Relaxed structures from a DFT study of an O vacancy near the interface of HfO2/SiO2 on Si(110)

They can include metastable forms and reference structures, such as a clean host or a free molecule. Learned potentials proposed many of the starting structures, and made any amorphous part.

A periodic cell (H8Hf68O259Si244, charge +2), relaxed in HSE06:
579
Lattice="10.8885 11.549 0 -10.8885 11.549 0 -0.6497 0.8591 35.8661" pbc="T T T"
Si 2.381 5.86 0.188
Si 2.374 17.413 0.183
Si -2.888 6.007 0.274
Si 1.163 7.914 0.336
Si -4.206 7.977 0.261
Si 6.68 7.979 0.269
Si -8.36 9.864 0.254
Si 2.526 9.866 0.263
Si -3.017 10.04 0.332
Si 7.876 10.037 0.334
Si -4.151 15.515 0.347
Si 6.752 15.513 0.346
Si -2.897 17.555 0.274
Si 1.153 19.466 0.327
Si 1.084 3.949 0.543
Si -4.418 11.932 0.517
Si 6.481 11.93 0.527
Si -2.81 13.6 0.512
Si 8.093 13.594 0.511
Si -8.331 13.689 0.466
Si 2.567 13.692 0.457
Si 1.086 15.496 0.533
Si -9.674 11.771 0.573
Si 1.214 11.779 0.56
Si 3.9 5.97 2.09
Si 3.903 17.518 2.082
Si -5.612 7.914 2.183
Si 5.276 7.915 2.192
Si -7.03 9.804 2.23
Si 3.864 9.808 2.233
Si -1.58 5.988 2.272
Si -0.197 7.925 2.283
Si -1.588 9.861 2.258
Si -5.569 15.622 2.267
Si 5.331 15.624 2.263
Si -1.583 17.537 2.266
Si -0.2 19.474 2.283
Si -1.587 21.412 2.266
Si -1.473 2.103 2.42
Si -0.223 4.065 2.445
Si -0.152 11.728 2.441
Si -5.744 11.763 2.389
Si 5.152 11.765 2.397
Si -6.992 13.733 2.377
Si -1.48 13.655 2.412
Si 3.907 13.738 2.368
Si -0.226 15.614 2.432
Si -0.146 0.176 2.469
Si 2.556 5.998 4.111
Si 2.559 17.545 4.105
Si -2.915 6.008 4.202
Si -4.304 7.904 4.157
Si 1.156 7.902 4.203
Si 6.583 7.906 4.169
Si -8.358 9.804 4.2
Si -2.93 9.82 4.191
Si 2.533 9.805 4.196
Si 7.958 9.822 4.2
Si -4.284 11.744 4.221
Si 6.608 11.749 4.232
Si -2.944 13.679 4.239
Si -4.267 15.629 4.216
Si 6.632 15.63 4.215
Si -2.923 17.555 4.194
Si 1.157 19.448 4.202
Si 1.173 4.101 4.304
Si -9.679 11.742 4.334
Si 1.216 11.747 4.29
Si -8.387 13.716 4.265
Si 2.507 13.721 4.251
Si 7.955 13.678 4.254
Si 1.173 15.651 4.288
Si -1.568 6.003 6.131
Si 3.876 5.992 6.087
Si -5.647 7.905 6.089
Si -0.19 7.907 6.132
Si 5.239 7.907 6.103
Si -6.993 9.826 6.123
Si -1.568 9.823 6.118
Si 3.898 9.831 6.122
Si -5.652 11.76 6.118
Si -0.212 11.758 6.131
Si 5.237 11.767 6.126
Si 3.895 13.706 6.141
Si -5.653 15.62 6.116
Si 5.254 15.625 6.116
Si -1.576 17.549 6.12
Si 3.884 17.541 6.079
Si -0.198 19.455 6.131
Si -1.571 21.374 6.133
Si -1.559 2.142 6.18
Si -0.208 4.081 6.208
Si 10.679 11.753 6.198
Si -7.002 13.692 6.152
Si -1.565 13.693 6.153
Si -0.213 15.632 6.188
Si -2.937 6.003 8.038
Si 2.529 5.978 8.047
Si -4.323 7.904 8.021
Si 1.19 7.921 8.034
Si 6.558 7.912 8.046
Si -2.958 9.822 8.03
Si 2.534 9.846 8.049
Si 7.928 9.83 8.045
Si -4.302 11.764 8.026
Si 1.184 11.768 7.99
Si 6.59 11.775 8.036
Si -4.31 15.611 8.04
Si 6.605 15.618 8.04
Si -2.965 17.549 8.012
Si 2.539 17.531 8.042
Si 1.196 19.47 8.027
Si 1.162 4.064 8.124
Si -8.35 9.845 8.062
Si -9.722 11.754 8.093
Si -8.372 13.689 8.068
Si -2.942 13.695 8.071
Si 2.521 13.71 8.051
Si 7.965 13.693 8.109
Si 1.157 15.633 8.101
Si -0.244 11.752 9.811
Si -1.505 6.02 9.898
Si -5.692 7.903 9.945
Si -0.165 7.939 9.938
Si -1.571 9.828 9.927
Si -5.674 11.769 9.928
Si 5.207 11.779 9.925
Si -1.561 17.583 9.884
Si -0.211 19.491 9.908
Si -1.528 2.139 10.033
Si 3.845 5.944 10.019
Si 5.163 7.907 9.958
Si -7.032 9.844 10.026
Si 3.851 9.858 10.018
Si 10.665 11.747 9.982
Si -7.065 13.682 10.017
Si -1.524 13.703 9.962
Si 3.846 13.716 9.996
Si -5.664 15.586 9.968
Si 5.266 15.602 9.97
Si -0.228 15.659 10.015
Si 3.867 17.499 10.01
Si -1.594 21.392 9.964
Si -0.205 4.084 10.051
Si 1.083 11.755 11.676
Si -2.974 17.613 11.723
Si -2.821 6.03 11.795
Si -4.233 7.888 11.765
Si 1.218 7.896 11.843
Si -4.227 11.801 11.75
Si 6.61 11.817 11.782
Si 2.327 13.737 11.83
Si -4.118 15.586 11.752
Si 6.823 15.611 11.751
Si 1.246 19.435 11.8
Si 6.505 7.945 11.87
Si -2.908 9.837 11.866
Si 7.904 9.838 11.872
Si -9.841 11.747 11.937
Si -2.827 13.648 11.91
Si -8.563 13.722 11.881
Si 2.48 5.946 11.975
Si -8.41 9.887 11.988
Si 2.48 9.889 11.97
Si 8.047 13.639 11.989
Si 0.974 15.629 12.043
Si 2.501 17.479 11.973
Si 0.974 4.068 12.102
Si -0.473 19.302 13.285
Si -5.694 12.026 13.505
Si -5.557 15.712 13.504
Si 5.339 15.688 13.455
Si -0.238 11.708 13.563
Si 5.15 12.041 13.552
Si -7.045 13.912 13.578
Si 3.812 13.927 13.566
Si -0.097 7.806 13.738
Si -5.544 8.016 13.671
Si -6.753 9.98 13.674
Si -1.765 17.447 13.716
Si -1.622 6.006 13.805
Si 3.969 6.018 13.816
Si 5.157 8.086 13.823
Si -1.47 9.669 13.754
Si 3.951 10.089 13.846
Si 4.029 17.569 13.784
Si -1.6 21.237 13.812
Si -0.298 23.224 13.88
Si -1.736 13.443 14.033
Si -0.48 15.501 14.024
Si -0.483 3.982 14.111
Si 9.103 13.459 14.16
O 1.11 11.891 14.605
H -4.95 12.166 14.758
H 5.921 12.356 14.757
H -2.679 17.781 14.84
H -2.589 6.226 14.917
O -4.605 8.326 14.979
O 0.844 7.933 15.125
O -7.57 14.289 15.122
O 3.338 14.319 15.132
O 5.665 15.534 15.105
O 6.084 8.343 15.152
O -2.183 9.293 15.195
O -10.211 11.689 15.221
O -5.267 15.545 15.16
O -2.35 20.806 15.201
O 3.441 5.431 15.292
O -6.861 10.021 15.318
O 3.506 17.004 15.276
O -2.635 12.991 15.353
O 3.53 10.322 15.467
O 8.197 13.03 15.501
O 0.256 15.768 15.492
O 0.3 4.229 15.559
Si -6.783 15.559 15.83
Si 4.173 15.582 15.813
Si -3.629 9.197 15.923
Si 7.119 9.26 15.986
O -4.006 10.763 16.135
O 6.721 10.832 16.078
Si 0.93 11.636 16.145
O 0.538 18.277 16.166
O 0.254 10.209 16.38
O 0.354 20.937 16.428
Si 0.864 8.694 16.531
Si -9.987 10.914 16.6
Si -3.219 12.107 16.613
O 2.721 19.814 16.633
Si 7.546 12.099 16.698
Si 0.055 16.803 16.702
Si -7.398 9.703 16.771
O 0.428 12.954 16.947
Si 1.151 19.587 16.888
Si 3.288 10.159 17.034
Si -0.01 4.247 17.133
O -8.459 10.877 17.058
O 2.347 8.861 17.177
O -1.503 16.862 17.18
O -3.649 8.417 17.321
O 2.242 11.525 17.286
O -1.39 5.056 17.448
O 7.159 8.607 17.435
O -6.8 15.427 17.411
O 4.217 15.479 17.396
O -4.287 12.958 17.497
O -0.184 2.713 17.626
O -0.012 7.981 17.642
O -2.003 11.652 17.584
O 8.648 11.47 17.686
O 6.547 12.944 17.667
O -10.637 11.68 17.875
O 1.14 4.994 17.986
O -6.38 9.723 18.019
O 4.441 10.198 18.132
O 0.81 16.37 18.051
Si 1.343 12.737 18.272
O 0.97 19.428 18.461
Si 0.515 1.614 18.557
Si -2.118 17.315 18.593
O -3.697 17.531 18.619
Si -2.125 5.617 18.748
O -3.712 5.808 18.69
O 2.356 13.746 18.912
O -1.594 18.872 18.935
O -8.876 13.533 19.015
O -1.799 7.223 19.124
Si -4.266 13.354 19.076
Hf -3.9 7.886 19.175
Si -0.318 7.925 19.22
Si 6.669 13.317 19.25
O -3.509 14.745 19.262
Hf -7.092 15.246 19.342
Hf 3.928 15.263 19.331
Hf -3.9 19.536 19.266
Hf -1.622 11.065 19.425
O 7.406 14.719 19.419
Hf 9.284 11.042 19.51
O 0.421 12.206 19.48
Si 1.311 5.397 19.57
Si -6.55 9.454 19.629
Si 1.156 16.581 19.628
Si -0.143 19.287 19.6
O -5.981 7.884 19.739
O 4.912 8.09 19.663
Si 4.417 9.686 19.724
O -5.76 13.592 19.748
O 2.719 16.816 19.66
O 2.89 5.52 19.796
O -2.986 9.602 19.763
O 0.649 6.845 19.908
O -0.367 9.369 19.937
O -3.466 12.183 19.898
O 5.17 13.559 19.896
O -0.213 1.229 19.977
O 7.973 9.567 19.974
O -1.795 16.525 19.977
O 7.512 12.182 20.097
O -1.759 4.91 20.156
O -7.999 9.801 20.201
O 2.927 9.958 20.225
O 0.405 17.904 20.318
O -0.292 20.754 20.257
O 0.678 4.2 20.444
O -5.772 16.398 20.385
O -5.456 10.191 20.545
O 0.573 15.359 20.546
O 5.128 16.457 20.501
Hf -3.808 16.131 20.648
O 5.531 10.299 20.694
Hf -3.782 4.579 20.794
O -4.007 6.747 21.046
O -4.122 18.294 21.008
Hf -9.187 13.027 21.13
Hf 1.625 13.248 21.135
O -7.768 14.485 21.09
O 3.119 14.59 21.124
Hf 4.511 6.699 21.383
O -1.728 11.336 21.432
Hf -3.848 10.818 21.523
Hf -6.196 6.715 21.561
O 9.25 11.137 21.558
Hf 7.139 10.924 21.837
O -7.617 12.044 21.901
O 3.141 12.161 21.869
Hf -0.738 16.354 21.897
Hf -0.649 4.439 21.961
O 3.108 8.003 21.984
Hf -6.199 13.635 22
O -4.436 14.649 22.001
O -10.023 11.238 22.085
O 0.741 11.284 22.078
Hf 4.619 13.671 22.056
O 6.431 14.671 22.128
O -1.316 18.867 22.124
O 3.218 19.517 22.071
O -1.171 7.57 22.163
Hf -8.307 10.003 22.197
Hf 2.508 10.108 22.191
Hf -0.797 9.543 22.256
Hf -0.827 20.872 22.345
O -2.628 5.042 22.53
O -3.022 9.254 22.503
O -2.779 16.586 22.464
O -5.116 11.975 22.601
O 3.465 5.601 22.729
O 5.613 12.017 22.691
O -1.348 14.549 22.722
O -2.974 20.739 22.747
O 1.022 2.286 22.799
Hf -2.951 7.153 22.814
O 3.555 17.129 22.831
O -1.436 2.786 22.868
O 0.578 5.536 22.911
O 1.085 13.771 22.946
Hf -3.16 18.642 22.861
O 1.027 8.864 23.001
O 0.684 17.048 22.965
O 1.048 20.281 22.983
O 5.626 7.431 23.07
O -5.105 7.408 23.165
Hf 10.207 12.354 23.204
Hf -0.692 12.519 23.306
Hf 1.8 7.008 23.403
O 8.107 12.298 23.498
Hf 1.907 18.492 23.488
O -7.083 14.474 23.688
Hf -3.248 14.537 23.709
O -6.986 9.996 23.784
O 3.788 10.031 23.79
O -2.616 12.634 23.807
Hf 7.585 14.359 23.79
O 3.823 14.451 23.811
O -1.108 10.567 23.911
O -0.961 22.04 23.973
O -4.865 16.277 24.418
O 6.054 16.178 24.489
Hf -6.837 16.412 24.488
Hf 4.885 8.483 24.627
O 6.279 10.099 24.625
Hf -5.821 11.668 24.572
Hf 4.953 11.658 24.631
Hf 4.097 16.395 24.603
Hf -5.882 8.488 24.684
O -4.497 10.111 24.669
Hf -8.906 13.847 24.721
O -2.498 18.149 24.748
O -2.491 6.737 24.778
O 3.346 7.092 24.783
O -4.812 13.448 24.759
Hf 1.955 13.885 24.821
O 6.164 13.318 24.874
O 3.454 18.658 24.862
O -10.605 12.7 24.959
O 0.212 12.757 25.084
O 2.141 4.276 25.243
O -7.665 12.327 25.235
O 0.721 6.779 25.332
O 3.136 12.328 25.308
O 2.162 15.862 25.326
Hf 8.278 10.435 25.378
O 0.782 18.324 25.359
Hf -2.549 10.493 25.485
O -2.915 15.072 25.643
O -2.889 3.459 25.672
O -1.288 20.592 25.946
Hf -3.658 5.414 26.031
O -4.949 7.051 26.047
O -1.082 9.207 26.008
Hf -3.73 16.971 26.038
O -4.996 18.645 25.979
Hf -1.024 7.322 26.136
Hf -1.031 18.752 26.116
O 8.962 11.997 26.286
O -1.986 12.037 26.487
O 3.945 5.411 26.63
O -6.283 9.23 26.627
O 4.529 9.22 26.594
O -5.535 11.792 26.628
O 5.228 11.789 26.682
Hf -4.397 13.857 26.723
O 3.95 16.975 26.714
Hf 1.803 5.665 26.782
Hf 6.481 13.885 26.8
O -9.231 13.583 26.853
O 1.637 13.619 26.948
Hf 1.807 17.242 26.872
Hf -10.944 12.066 26.983
O -3.443 9.783 27.14
O 7.384 9.928 27.108
Hf -0.077 12.094 27.094
O -6.437 14.082 27.202
O 4.45 14.118 27.242
O -2.236 6.111 27.334
O -9.124 10.82 27.343
O -2.28 17.648 27.347
O 1.757 10.856 27.414
Hf -7.588 12.331 27.39
O -4.624 15.783 27.41
O 6.291 15.819 27.438
Hf -6.36 7.346 27.504
Hf 4.488 7.329 27.464
Hf 3.271 12.353 27.471
O 0.192 4.678 27.561
O 2.476 7.538 27.59
O 0.189 16.226 27.605
O 2.514 19.115 27.634
Hf 5.722 10.212 27.944
O -0.083 7.414 27.998
Hf -5.088 10.214 27.966
O -0.054 18.93 27.968
Hf 1.145 9.044 28.278
Hf 1.154 20.586 28.277
O -0.411 1.77 28.392
O 2.5 4.528 28.436
Hf -6.448 15.712 28.416
O -0.476 22.015 28.442
O -0.48 10.463 28.495
O 6.881 13.113 28.53
O -4.034 13.161 28.512
O -0.401 13.33 28.519
Hf 4.449 15.749 28.458
O 2.504 16.108 28.529
Hf 1.066 3.035 28.668
Hf 1.077 14.604 28.754
O 5.354 8.494 28.937
Hf -1.067 5.664 28.997
O -5.496 8.521 28.983
O -6.571 11.427 29
Hf -1.101 17.202 29.012
O -5.948 17.596 29.022
O 4.315 11.434 29.064
O 4.958 17.621 29.072
O -8.243 13.356 29.244
O 2.663 13.381 29.318
O -2.591 4.62 29.737
O -2.845 11.272 29.679
O 8.092 11.268 29.73
Si -1.369 10.634 29.85
O -2.619 16.157 29.756
Si -1.312 22.197 29.833
Si -3.568 12.695 29.972
Si 7.355 12.681 30.003
O 0.236 4.311 30.131
O 1.773 8.955 30.078
O 1.765 20.518 30.086
O 0.204 15.891 30.17
O -1.65 9.159 30.334
O -6.203 14.83 30.319
O 4.732 14.844 30.337
O -1.543 20.72 30.346
Hf 5.388 7.216 30.634
Hf -6.784 12.673 30.584
Hf 4.14 12.695 30.639
O -2.543 13.725 30.644
O 8.371 13.743 30.637
O -1.117 6.738 30.657
Hf -5.501 7.226 30.683
O -1.145 18.286 30.657
O -0.403 23.061 30.847
O -0.472 11.48 30.884
O -4.859 12.447 30.901
O 6.067 12.453 30.938
O -3.637 19.16 30.989
Si -2.682 3.743 31.08
O -3.633 7.538 31.065
Si -2.712 15.271 31.093
Si -2.074 7.895 31.216
Si -2.074 19.474 31.199
O -6.89 8.387 31.405
O 4.014 8.377 31.381
Si 2.423 8.484 31.501
Si 2.406 20.031 31.508
O 0.458 2.311 31.678
Si 0.087 3.891 31.711
O 0.43 13.858 31.664
Si 0.051 15.439 31.738
Si -5.693 15.583 31.717
Si 5.231 15.595 31.738
O -6.021 17.136 31.699
O 4.866 17.139 31.741
O 1.804 7.051 31.925
O -4.1 15.418 31.893
O 6.827 15.451 31.896
O 1.791 18.589 31.914
O -1.462 4.084 32.112
O -7.595 11.768 32.125
Si -11.087 12.441 32.138
Si -0.222 12.438 32.142
O -1.501 15.616 32.135
O 3.313 11.792 32.165
O 1.125 4.671 32.667
O 2.029 9.517 32.663
O 1.094 16.212 32.694
O 2.002 21.053 32.678
O -1.862 8.341 32.755
O 4.447 14.645 32.821
O -6.481 14.663 32.818
O -1.904 19.889 32.753
O -1.609 12.65 32.937
O 9.295 12.634 32.931
Si -8.6 11.019 33.148
O -10.022 11.772 33.131
O 0.864 11.773 33.118
Si 1.295 6.205 33.19
Si 2.29 11.028 33.154
Si 1.278 17.755 33.188
O -0.173 6.621 33.691
O -0.189 18.186 33.677
Si -1.303 7.683 34.094
Si -1.324 19.238 34.087
Si -6.557 14.618 34.445
Si 4.347 14.61 34.449
O 2.272 6.421 34.488
Si -1.944 12.697 34.506
Si 8.947 12.684 34.5
O 2.259 17.978 34.481
O -8.141 10.933 34.714
O 2.738 10.933 34.721
O -2.479 6.905 34.883
H -5.76 8.805 34.939
O -2.738 11.334 34.899
O 8.143 11.325 34.89
O -2.76 14.038 34.925
O 8.134 14.029 34.92
O -8.096 14.625 34.935
O 2.803 14.625 34.924
O -2.492 18.451 34.88
O -0.636 8.836 35.011
H 5.121 8.813 34.952
O 5.018 13.243 35.011
O -5.875 13.251 34.998
O -5.796 15.966 34.951
O 5.106 15.959 34.952
O -0.654 20.387 35.008
O -0.53 12.794 35.237
O -0.541 1.224 35.259
H -0.516 4.636 35.277
H -0.51 16.184 35.264
